Relaxed structures: amorphous Al76Ti16Hf8 oxide

A learned potential made each cell by melting and quenching, and DFT then relaxed it at 0 K.

A cell of the glass, with its volume free (Al28Hf3O60Ti6), relaxed in r2SCAN+rVV10:
97
Lattice="10.3867 0 0 0 10.3867 0 0 0 10.3867" pbc="T T T"
O 8.651 0.864 0.045
O 9.599 3.54 0.071
Al 0.69 4.637 0.081
Al 8.253 4.78 0.074
O 9.759 5.893 0.16
O 5.053 7.967 0.162
O 4.052 3.002 0.307
O 3.671 5.682 0.757
Al 5.441 6.31 0.77
O 9.757 8.79 0.798
Al 0.862 9.674 0.795
Ti 6.972 1.917 1.027
O 7.332 6.105 0.99
O 2.313 8.715 1.087
O 7.219 3.711 1.256
O 6.968 9.768 1.29
Al 8.796 10.199 1.636
O 2.628 1.525 1.716
O 1.352 4.726 1.826
Al 4.082 2.498 1.982
O 0.171 0.27 2.134
O 5.509 1.489 2.209
Al 3.015 5.251 2.291
O 8.121 1.351 2.479
O 5.476 5.964 2.543
Al 7.141 5.146 2.593
Al 2.956 8.602 2.691
O 4.677 8.705 2.818
Al 1.478 1.043 2.947
O 9.316 3.713 3.155
O 3.584 3.77 3.179
Al 0.595 4.053 3.29
O 3.068 6.794 3.307
O 8.389 9.339 3.266
Hf 6.331 10.044 3.312
O 2.354 10.024 3.567
O 6.731 3.786 3.813
Al 5 7.166 3.766
O 1.392 2.529 3.882
O 7.96 6.071 3.925
Ti 8.155 2.569 3.98
O 0.682 7.941 4.027
O 6.355 8.225 4.475
Ti 9.605 8.969 4.539
O 1.162 5.148 4.565
O 7.021 1.082 4.685
O 4.842 0.051 4.803
Al 2.928 2.886 4.855
Ti 1.89 7.026 4.94
O 5.353 6.008 5.113
Al 3.203 10.021 5.108
Al 5.709 4.288 5.201
O 10.134 0.082 5.271
O 4.682 2.864 5.3
Ti 7.256 6.903 5.312
O 3.058 8.313 5.437
Al 5.59 1.371 5.664
O 8.905 2.521 5.684
O 2.726 1.168 5.773
O 8.811 7.988 5.885
Al 0.95 4.786 6.326
O 2.185 3.544 6.379
O 6.976 4.37 6.426
Al 9.459 1.042 6.624
O 1.505 6.45 6.681
Al 2.164 1.974 7.224
Al 8.437 3.708 7.227
O 9.947 4.513 7.217
O 5.912 1.355 7.334
O 7.029 7.008 7.272
O 8.493 10.099 7.518
O 0.54 1.482 7.577
O 4.543 4.699 7.578
Al 8.461 8.265 7.705
Ti 6.222 5.423 7.958
O 8.555 2.107 8.076
Al 7.329 0.804 8.43
Al 1.391 7.062 8.354
O 3.397 1.934 8.459
O 10.094 7.695 8.485
O 7.723 4.595 8.756
O 2.602 8.189 8.784
Al 4.926 0.97 8.852
O 6.094 9.916 8.869
O 1.762 5.527 9.24
Hf 3.606 4.501 9.383
O 7.823 8.068 9.441
Hf 10.137 1.904 9.486
O 5.476 5.421 9.641
O 6.319 1.813 9.721
O 1.576 3.083 9.851
O 1.184 0.531 10.024
O 3.862 0.154 10.065
Al 9.321 7.495 10.119
Al 3.521 8.802 10.079
Al 2.692 1.62 10.244
Al 6.499 8.916 10.207

A cell of the glass, with its volume free (Al28Hf3O60Ti6), relaxed in r2SCAN+rVV10:
97
Lattice="10.2566 0 0 0 10.2566 0 0 0 10.2566" pbc="T T T"
Al 2.718 5.852 0.122
O 8.102 7.117 0.092
O 3.862 0.933 0.188
O 4.576 5.96 0.216
Al 2.976 9.689 0.152
O 7.352 1.662 0.281
O 1.134 5.048 0.311
O 1.237 10.006 0.364
Ti 3.372 2.523 0.62
Al 6.343 2.998 0.737
Al 5.271 7.626 0.685
Al 7.474 0.057 1.027
O 3.677 8.376 0.994
O 7.507 4.284 1.084
O 6.435 8.865 1.334
O 9.07 9.538 1.361
O 5.105 2.762 1.935
O 2.379 6.299 1.948
O 9.378 5.974 2.018
Al 0.516 9.683 1.999
Ti 8.753 7.765 2.092
O 2.557 2.167 2.16
O 0.04 3.687 2.209
Al 0.847 5.314 2.169
Al 8.574 4.391 2.531
O 5.165 7.179 2.609
Al 3.333 7.679 2.602
O 6.903 0.695 2.67
O 2.177 9.222 2.814
O 0.084 8.159 2.944
O 4.47 0.108 3.015
Al 6.128 9.374 3.034
O 0.541 0.804 3.07
Al 5.505 1.7 3.368
Al 10.188 2.395 3.396
Ti 2.773 0.837 3.459
O 7.703 8.171 3.517
O 8.528 2.952 3.676
O 7.37 5.136 3.652
Al 5.937 6.117 3.803
O 0.883 5.338 4.088
O 3.802 2.033 4.398
O 3.395 7.78 4.425
O 4.803 5.085 4.687
Hf 1.411 8.464 4.716
O 6.074 2.737 4.762
O 6.062 9.539 4.817
Al 7.55 3.758 4.948
O 0.707 2.559 4.997
O 2.233 0.007 5.245
Al 4.377 3.473 5.207
O 6.011 7.083 5.347
Al 4.828 8.382 5.303
Hf 8.043 8.871 5.534
Ti 0.903 4.46 5.627
O 9.904 8.19 5.624
O 8.709 0.441 5.916
O 2.705 4.081 5.882
O 9.053 3.595 6.27
O 7.089 4.915 6.273
Al 5.49 5.615 6.31
Hf 9.961 1.792 6.63
O 2.165 8.154 6.679
O 0.515 5.789 6.915
O 4.585 8.962 6.926
O 4.822 3.791 7.046
Ti 2.849 0.097 7.104
O 7.439 8.35 7.41
O 3.591 1.764 7.536
O 1.183 0.589 7.636
Al 2.865 3.476 7.566
O 4.528 6.225 7.63
O 1.06 3.327 7.656
Al 7.964 4.261 7.667
Ti 0.971 7.28 7.753
O 7.222 2.69 7.916
Al 5.419 2.342 7.955
O 6.003 0.702 8.081
Al 6.032 9.25 8.135
Al 3.781 7.778 8.164
O 10.023 8.242 8.631
O 9.411 1.418 8.687
O 3.031 9.426 8.695
Al 7.648 1.223 8.833
O 6.788 5.208 8.83
O 9.212 4.507 9.036
Al 4.966 4.996 8.993
O 2.365 6.974 9.021
Al 8.36 8.247 9.001
O 3.147 4.336 9.143
O 5.261 8.161 9.235
Al 0.704 0.906 9.364
Al 0.627 3.866 9.351
O 7.603 9.746 9.452
O 5.226 3.188 9.614
O 1.457 2.376 9.987
Al 8.04 5.381 10.067

A cell of the glass, with its volume free (Al28Hf3O60Ti6), relaxed in r2SCAN+rVV10:
97
Lattice="10.0424 0 0 0 10.0424 0 0 0 10.0424" pbc="T T T"
Al 1.472 0.496 0.133
Ti 4.206 5.593 0.116
O 9.746 0.077 0.164
O 3.108 3.945 0.302
Al 1.42 3.3 0.541
O 9.809 3.781 1.044
O 5.261 9.01 1.03
Al 6.872 5.756 1.147
Al 8.827 8.875 1.061
O 2.085 9.038 1.097
O 7.446 2.749 1.201
O 5.478 4.627 1.23
Ti 9.988 5.759 1.241
O 1.595 1.763 1.495
O 5.11 1.771 1.541
O 3.637 6.727 1.476
O 9.322 7.4 1.966
O 7.606 9.774 1.954
O 1.382 5.468 2.148
Al 5.849 0.22 2.27
Al 4.826 3.372 2.328
O 6.644 7.068 2.318
O 8.286 5.165 2.414
Al 4.95 7.75 2.392
Ti 8.095 3.312 2.799
Al 1.671 8.92 2.842
O 0.097 9.73 2.854
O 9.242 1.913 3.022
Al 0.968 1.349 3.089
O 3.42 4.083 3.108
Al 2.88 5.904 3.168
O 4.761 9.279 3.36
Al 8.458 0.234 3.474
O 6.181 3.619 3.464
Ti 8.185 6.902 3.583
O 2.35 0.25 3.744
O 6.766 1.081 3.693
O 4.534 6.508 3.692
O 1.956 7.466 3.746
O 8.122 8.576 4.279
O 1.141 2.56 4.427
O 4.343 1.99 4.45
Al 3.92 0.213 4.653
O 7.195 5.908 4.807
O 9.608 6.206 4.809
Ti 6.255 2.335 4.853
O 8.088 3.253 4.911
Hf 2.89 3.368 4.971
O 2.418 5.403 5.027
Al 5.473 5.8 4.956
O 8.878 0.685 5.215
Al 1.152 6.902 5.269
Al 9.679 2.309 5.501
O 5.401 9.91 5.749
O 4.781 4.388 5.79
Al 8.574 5.062 5.95
O 0.701 8.7 5.968
Ti 8.882 9.06 6.095
O 4.837 6.922 6.308
O 3.188 0.446 6.424
O 9.805 3.826 6.512
Al 5.667 8.44 6.597
O 5.928 2.176 6.725
O 0.689 1.493 6.808
O 7.32 7.965 6.802
Hf 3.416 5.648 7.027
O 1.638 6.578 6.998
Al 1.567 10.009 6.992
O 2.587 3.54 7.079
O 7.1 5.01 7.116
Al 4.808 0.75 7.316
O 9.197 6.255 7.428
Al 5.948 3.774 7.542
O 8.904 9.815 7.652
Al 0.647 2.961 7.854
O 5.248 9.178 8.159
Al 0.613 6 8.297
O 4.497 4.49 8.373
Hf 7.499 6.629 8.354
Al 3.305 3.051 8.734
O 1.874 9.426 8.677
O 4.53 1.777 8.819
O 9.178 2.434 8.816
O 0.931 4.422 8.943
O 3.25 6.722 8.904
Al 8.648 0.783 9.017
O 6.73 3.358 9.061
O 1.774 2.087 9.155
O 6.947 0.681 9.51
Al 6.213 9.092 9.645
O 5.87 6.458 9.691
Al 2.187 7.963 9.706
O 7.79 8.214 9.716
O 0.702 6.931 9.805
Al 8.359 3.573 9.891
Al 5.988 2.086 10.024
O 8.229 5.415 9.963

A cell of the glass, with its volume free (Al28Hf3O60Ti6), relaxed in r2SCAN+rVV10:
97
Lattice="10.1771 0 0 0 10.1771 0 0 0 10.1771" pbc="T T T"
O 3.477 0.661 0.077
O 0.62 7.133 0.079
Al 9.013 6.55 0.263
Ti 5.966 5.175 0.402
Hf 4.887 1.89 0.829
O 0.004 4.684 0.771
O 8.968 0.094 0.898
O 7.661 5.293 0.898
Al 1.42 5.76 0.869
Al 7.231 9.34 0.851
Al 1.952 1.32 0.959
O 1.48 9.624 1.078
Al 8.245 1.679 1.234
O 6.685 0.896 1.328
O 5.16 6.37 1.384
O 5.786 3.574 1.465
O 3.079 2.455 1.787
O 9.097 6.735 2.195
O 8.455 2.982 2.314
Al 8.84 4.844 2.309
O 6.904 8.424 2.389
O 1.924 6.188 2.466
O 0.845 1.378 2.557
Al 0.588 9.794 2.614
Al 5.509 7.385 2.752
O 4.918 1.354 2.971
O 4.101 8.497 2.974
Hf 6.586 3.07 3.288
Al 2.652 7.516 3.334
Al 8.425 7.943 3.292
O 10.164 4.436 3.386
O 9.222 9.544 3.474
Al 3.483 2.487 3.585
Al 0.534 2.792 3.578
O 7.467 4.823 3.647
O 1.576 8.838 3.765
Al 4.355 10.056 3.818
O 2.135 3.526 4.082
Al 1.313 5.34 4.13
O 7.471 1.553 4.236
O 5.408 6.383 4.199
O 4.815 3.566 4.271
O 3.181 0.95 4.665
O 2.794 6.371 4.707
O 0.24 6.827 4.692
O 7.575 7.573 4.819
Al 9.037 0.487 4.931
O 9.949 2.067 5.012
Al 7.052 5.869 4.996
O 5.492 9.669 5.081
Al 6.463 0.901 5.472
Hf 4.218 5.159 5.492
Al 1.008 8.296 5.502
O 0.879 4.691 5.931
O 10.154 9.674 5.96
O 7.736 10.046 6.017
Al 6.716 8.559 6.093
O 8.372 5.394 6.191
Al 2.726 0.474 6.332
Al 9.97 6.056 6.257
O 2.628 8.842 6.258
O 5.996 5.397 6.373
Ti 0.505 2.974 6.606
O 6.328 2.107 6.699
O 1.585 1.634 6.941
O 3.769 3.599 6.852
O 0.323 7.479 7.099
O 3.396 6.074 7.308
O 5.343 8.275 7.349
Al 3.589 7.816 7.392
O 7.826 8.003 7.462
Al 9.421 8.942 7.484
O 4.032 0.716 7.551
O 9.143 2.95 7.623
Ti 4.814 2.477 7.837
Ti 7.372 5.189 7.829
Ti 7.567 1.963 8.298
O 8.494 0.38 8.37
O 1.199 4.008 8.403
O 6.565 3.731 8.515
Ti 2.901 4.617 8.514
Al 6.637 7.926 8.799
O 0.447 9.444 8.762
O 8.921 5.386 8.865
O 6.211 6.204 8.961
O 3.134 8.516 8.968
O 5.866 1.396 9.148
Al 4.381 9.879 9.068
O 4.128 3.319 9.381
Al 9.878 3.692 9.425
Al 9.825 0.58 9.572
Al 1.533 8.562 9.793
O 8.453 2.539 9.897
O 5.797 9.098 9.854
O 0.712 1.922 9.993
O 2.809 5.494 10.03
O 7.987 7.968 10.061
